Relaxed structures from a DFT study of these cases:
- W (Im-3m)
- pseudomorphic W on Ag(110)

They can include metastable forms and reference structures, such as a clean host or a free molecule. Learned potentials proposed many of the starting structures, and made any amorphous part.

Whole layers (Ag11W, net moment 1.4 μB), relaxed in r2SCAN+rVV10 with the first 3 atoms held:
12
Lattice="2.8829 0 0 0 4.077 0 0 0 36.4" pbc="T T F"
Ag 0 0 2
Ag 1.441 2.038 3.441
Ag 0 0 4.883
Ag 1.441 2.038 6.329
Ag 0 0 7.776
Ag 1.441 2.038 9.217
Ag 0 0 10.668
Ag 1.441 2.038 12.108
Ag 0 0 13.564
Ag 1.441 2.038 14.977
Ag 0 0 16.594
W 1.441 2.038 17.757

Whole layers (Ag11W, net moment 0.5 μB), relaxed in PBEsol with the first 3 atoms held:
12
Lattice="2.8668 0 0 0 4.0542 0 0 0 36.1965" pbc="T T F"
Ag 0 0 1.989
Ag 1.433 2.027 3.422
Ag 0 0 4.856
Ag 1.433 2.027 6.29
Ag 0 0 7.726
Ag 1.433 2.027 9.158
Ag 0 0 10.598
Ag 1.433 2.027 12.031
Ag 0 0 13.471
Ag 1.433 2.027 14.887
Ag 0 0 16.489
W 1.433 2.027 17.615

Whole layers (Ag11W, net moment 0.5 μB), relaxed in rev-vdW-DF2 with the first 3 atoms held:
12
Lattice="2.9051 0 0 0 4.1085 0 0 0 36.6814" pbc="T T F"
Ag 0 0 2.015
Ag 1.453 2.054 3.468
Ag 0 0 4.921
Ag 1.453 2.054 6.375
Ag 0 0 7.83
Ag 1.453 2.054 9.282
Ag 0 0 10.74
Ag 1.453 2.054 12.193
Ag 0 0 13.651
Ag 1.453 2.054 15.085
Ag 0 0 16.719
W 1.453 2.054 17.84

Whole layers (Ag11W, net moment 1.1 μB), relaxed in RPBE with the first 3 atoms held:
12
Lattice="2.9775 0 0 0 4.2109 0 0 0 37.5954" pbc="T T F"
Ag 0 0 2.066
Ag 1.489 2.105 3.554
Ag 0 0 5.043
Ag 1.488 2.105 6.536
Ag 2.977 0 8.028
Ag 1.488 2.105 9.52
Ag 2.976 0 11.014
Ag 1.487 2.105 12.508
Ag 2.975 0 14
Ag 1.486 2.105 15.472
Ag 2.974 0 17.186
W 1.486 2.105 18.264

Whole layers (Ag11W2), relaxed in PBEsol with the first 3 atoms held:
13
Lattice="2.8668 0 0 0 4.0542 0 0 0 36.1965" pbc="T T F"
Ag 0 0 1.989
Ag 1.433 2.027 3.422
Ag 0 0 4.856
Ag 1.433 2.027 6.287
Ag 2.866 0 7.726
Ag 1.433 2.027 9.153
Ag 2.865 0 10.594
Ag 1.431 2.027 12.024
Ag 2.866 0 13.46
Ag 1.425 2.027 14.907
Ag 2.848 0 16.298
W 1.371 2.027 17.852
W 0.437 0 19.069

Whole layers (Ag11W2), relaxed in rev-vdW-DF2 with the first 3 atoms held:
13
Lattice="2.9051 0 0 0 4.1085 0 0 0 36.6814" pbc="T T F"
Ag 0 0 2.015
Ag 1.453 2.054 3.468
Ag 0 0 4.921
Ag 1.451 2.054 6.373
Ag 2.902 0 7.83
Ag 1.448 2.054 9.277
Ag 2.897 0 10.738
Ag 1.444 2.054 12.189
Ag 2.896 0 13.641
Ag 1.434 2.054 15.111
Ag 2.876 0 16.512
W 1.378 2.054 18.089
W 0.454 0 19.298

Whole layers (Ag11W2), relaxed in RPBE with the first 3 atoms held:
13
Lattice="2.9775 0 0 0 4.2109 0 0 0 37.5954" pbc="T T F"
Ag 0 0 2.066
Ag 1.489 2.105 3.554
Ag 0 0 5.043
Ag 1.49 2.105 6.532
Ag 0.003 0 8.024
Ag 1.493 2.105 9.508
Ag 0.004 0 11.004
Ag 1.494 2.105 12.492
Ag 0.006 0 13.979
Ag 1.49 2.105 15.495
Ag 2.965 0 16.916
W 1.44 2.105 18.528
W 0.504 0 19.695

Whole layers (Ag11W2), relaxed in r2SCAN+rVV10 with the first 3 atoms held:
13
Lattice="2.8829 0 0 0 4.077 0 0 0 36.4" pbc="T T F"
Ag 0 0 2
Ag 1.441 2.038 3.441
Ag 0 0 4.883
Ag 1.439 2.038 6.325
Ag 2.878 0 7.771
Ag 1.434 2.038 9.208
Ag 2.871 0 10.657
Ag 1.428 2.038 12.097
Ag 2.87 0 13.538
Ag 1.421 2.038 14.997
Ag 2.852 0 16.388
W 1.371 2.038 17.966
W 0.446 0 19.178

Whole layers (Ag11W2), relaxed in r2SCAN+rVV10 with the first 3 atoms held:
13
Lattice="2.8829 0 0 0 4.077 0 0 0 36.4" pbc="T T F"
Ag 0 0 2
Ag 1.441 2.038 3.441
Ag 0 0 4.883
Ag 1.441 2.038 6.329
Ag 0 0 7.775
Ag 1.441 2.038 9.217
Ag 0 0 10.665
Ag 1.441 2.038 12.108
Ag 0 0 13.553
Ag 1.441 2.038 14.995
Ag 0 0 16.45
W 1.441 2.038 17.877
W 1.441 0 19.331

Whole layers (Ag11W2), relaxed in r2SCAN+rVV10 with the first 3 atoms held:
13
Lattice="2.8829 0 0 0 4.077 0 0 0 36.4" pbc="T T F"
Ag 0 0 2
Ag 1.441 2.038 3.441
Ag 0 0 4.883
Ag 1.441 2.038 6.327
Ag 0 0 7.779
Ag 1.441 2.038 9.216
Ag 0 0 10.668
Ag 1.441 2.038 12.119
Ag 0 0 13.541
Ag 1.441 2.038 15.05
Ag 0 0 16.347
W 0 2.038 18.305
W 1.441 0 18.872

Whole layers (Ag11W2, net moment 1 μB), relaxed in r2SCAN+rVV10 with the first 3 atoms held:
13
Lattice="2.8829 0 0 0 4.077 0 0 0 36.4" pbc="T T F"
Ag 0 0 2
Ag 1.441 2.038 3.441
Ag 0 0 4.883
Ag 1.441 2.038 6.327
Ag 0 0 7.77
Ag 1.441 2.038 9.214
Ag 0 0 10.651
Ag 1.441 2.038 12.112
Ag 0 0 13.511
Ag 1.441 2.038 15.052
Ag 0 0 16.307
W 0 2.038 18.103
W 0 0 19.569

Whole layers (Ag11W3), relaxed in PBEsol with the first 3 atoms held:
14
Lattice="2.8668 0 0 0 4.0542 0 0 0 36.1965" pbc="T T F"
Ag 0 0 1.989
Ag 1.433 2.027 3.422
Ag 0 0 4.856
Ag 1.432 2.027 6.287
Ag 2.865 0 7.727
Ag 1.43 2.027 9.155
Ag 2.862 0 10.595
Ag 1.428 2.027 12.026
Ag 2.86 0 13.463
Ag 1.433 2.027 14.906
Ag 0 0 16.312
W 1.42 2.027 17.899
W 0.331 0 19.159
W 2.079 2.027 20.267

Whole layers (Ag11W3), relaxed in rev-vdW-DF2 with the first 3 atoms held:
14
Lattice="2.9051 0 0 0 4.1085 0 0 0 36.6814" pbc="T T F"
Ag 0 0 2.016
Ag 1.453 2.054 3.468
Ag 0 0 4.921
Ag 1.451 2.054 6.373
Ag 2.902 0 7.832
Ag 1.447 2.054 9.281
Ag 2.897 0 10.74
Ag 1.443 2.054 12.191
Ag 2.893 0 13.647
Ag 1.446 2.054 15.11
Ag 2.895 0 16.533
W 1.431 2.054 18.139
W 0.34 0 19.392
W 2.118 2.054 20.491

Whole layers (Ag11W3), relaxed in RPBE with the first 3 atoms held:
14
Lattice="2.9775 0 0 0 4.2109 0 0 0 37.5954" pbc="T T F"
Ag 0 0 2.066
Ag 1.489 2.105 3.554
Ag 0 0 5.043
Ag 1.493 2.105 6.532
Ag 0.008 0 8.028
Ag 1.501 2.105 9.514
Ag 0.016 0 11.01
Ag 1.509 2.105 12.497
Ag 0.024 0 13.992
Ag 1.526 2.105 15.49
Ag 0.037 0 16.952
W 1.532 2.105 18.581
W 0.44 0 19.824
W 2.252 2.105 20.892

Whole layers (Ag11W3), relaxed in r2SCAN+rVV10 with the first 3 atoms held:
14
Lattice="2.8829 0 0 0 4.077 0 0 0 36.4" pbc="T T F"
Ag 0 0 2
Ag 1.441 2.038 3.441
Ag 0 0 4.883
Ag 1.444 2.038 6.326
Ag 0.006 0 7.774
Ag 1.451 2.038 9.212
Ag 0.013 0 10.661
Ag 1.459 2.038 12.101
Ag 0.021 0 13.546
Ag 1.473 2.038 14.996
Ag 0.039 0 16.406
W 1.491 2.038 18.016
W 0.407 0 19.262
W 2.158 2.038 20.366

Whole layers (Ag11W3, net moment 0.4 μB), relaxed in r2SCAN+rVV10 with the first 3 atoms held:
14
Lattice="2.8829 0 0 0 4.077 0 0 0 36.4" pbc="T T F"
Ag 0 0 2
Ag 1.441 2.038 3.441
Ag 0 0 4.883
Ag 1.441 2.038 6.326
Ag 0 0 7.775
Ag 1.441 2.038 9.214
Ag 0 0 10.665
Ag 1.441 2.038 12.103
Ag 0 0 13.553
Ag 1.441 2.038 14.986
Ag 0 0 16.465
W 1.441 2.038 17.877
W 1.441 0 19.286
W 1.441 2.038 20.637

Whole layers (Ag11W3), relaxed in r2SCAN+rVV10 with the first 3 atoms held:
14
Lattice="2.8829 0 0 0 4.077 0 0 0 36.4" pbc="T T F"
Ag 0 0 2
Ag 1.441 2.038 3.441
Ag 0 0 4.883
Ag 1.442 2.038 6.326
Ag 0.002 0 7.774
Ag 1.444 2.038 9.212
Ag 0.004 0 10.661
Ag 1.446 2.038 12.1
Ag 0.006 0 13.545
Ag 1.442 2.038 14.996
Ag 2.88 0 16.405
W 1.431 2.038 18.016
W 2.515 0 19.261
W 0.765 2.038 20.366

Whole layers (Ag11W3), relaxed in r2SCAN+rVV10 with the first 3 atoms held:
14
Lattice="2.8829 0 0 0 4.077 0 0 0 36.4" pbc="T T F"
Ag 0 0 2
Ag 1.441 2.038 3.441
Ag 0 0 4.883
Ag 1.441 2.038 6.326
Ag 0 0 7.769
Ag 1.441 2.038 9.211
Ag 0 0 10.651
Ag 1.441 2.038 12.103
Ag 0 0 13.515
Ag 1.441 2.038 15.026
Ag 0 0 16.326
W 0 2.038 18.21
W 1.441 0 19.027
W 1.441 2.038 20.507

Whole layers (Ag11W3), relaxed in r2SCAN+rVV10 with the first 3 atoms held:
14
Lattice="2.8829 0 0 0 4.077 0 0 0 36.4" pbc="T T F"
Ag 0 0 2
Ag 1.441 2.038 3.441
Ag 0 0 4.883
Ag 1.441 2.038 6.326
Ag 0 0 7.772
Ag 1.441 2.038 9.212
Ag 0 0 10.658
Ag 1.441 2.038 12.106
Ag 0 0 13.524
Ag 1.441 2.038 15.04
Ag 0 0 16.335
W 0 2.038 18.064
W 0 0 19.804
W 1.441 2.038 20.339

Whole layers (Ag11W3, net moment 0.4 μB), relaxed in r2SCAN+rVV10 with the first 3 atoms held:
14
Lattice="2.8829 0 0 0 4.077 0 0 0 36.4" pbc="T T F"
Ag 0 0 2
Ag 1.441 2.038 3.441
Ag 0 0 4.883
Ag 1.441 2.038 6.326
Ag 0 0 7.774
Ag 1.441 2.038 9.216
Ag 0 0 10.656
Ag 1.441 2.038 12.111
Ag 0 0 13.519
Ag 1.441 2.038 15.04
Ag 0 0 16.322
W 0 2.038 18.1
W 0 0 19.501
W 0 2.038 20.866

Whole layers (Ag11W), relaxed in r2SCAN+rVV10 with the first 3 atoms held:
12
Lattice="2.8829 0 0 0 4.077 0 0 0 36.4" pbc="T T F"
Ag 0 0 2
Ag 1.441 2.038 3.441
Ag 0 0 4.883
Ag 1.441 2.038 6.322
Ag 0 0 7.776
Ag 1.441 2.038 9.207
Ag 0 0 10.667
Ag 1.441 2.038 12.091
Ag 0 0 13.569
Ag 1.441 2.038 14.996
W 0 0 16.464
Ag 1.441 2.038 17.802

Whole layers (Ag11W), relaxed in PBEsol with the first 3 atoms held:
12
Lattice="2.8668 0 0 0 4.0542 0 0 0 36.1965" pbc="T T F"
Ag 0 0 1.989
Ag 1.433 2.027 3.422
Ag 0 0 4.856
Ag 1.433 2.027 6.285
Ag 0 0 7.729
Ag 1.433 2.027 9.152
Ag 0 0 10.601
Ag 1.433 2.027 12.018
Ag 0 0 13.487
Ag 1.433 2.027 14.9
W 0 0 16.361
Ag 1.433 2.027 17.693

Whole layers (Ag11W), relaxed in rev-vdW-DF2 with the first 3 atoms held:
12
Lattice="2.9051 0 0 0 4.1085 0 0 0 36.6814" pbc="T T F"
Ag 0 0 2.015
Ag 1.453 2.054 3.468
Ag 0 0 4.921
Ag 1.453 2.054 6.37
Ag 0 0 7.835
Ag 1.453 2.054 9.277
Ag 0 0 10.747
Ag 1.453 2.054 12.183
Ag 0 0 13.674
Ag 1.452 2.054 15.103
W 0 0 16.572
Ag 1.452 2.054 17.922

Whole layers (Ag11W), relaxed in RPBE with the first 3 atoms held:
12
Lattice="2.9775 0 0 0 4.2109 0 0 0 37.5954" pbc="T T F"
Ag 0 0 2.066
Ag 1.489 2.105 3.554
Ag 0 0 5.043
Ag 1.489 2.105 6.527
Ag 0 0 8.028
Ag 1.489 2.105 9.502
Ag 0 0 11.014
Ag 1.489 2.105 12.477
Ag 0 0 14.017
Ag 1.489 2.105 15.471
W 0.001 0 16.939
Ag 1.489 2.105 18.309
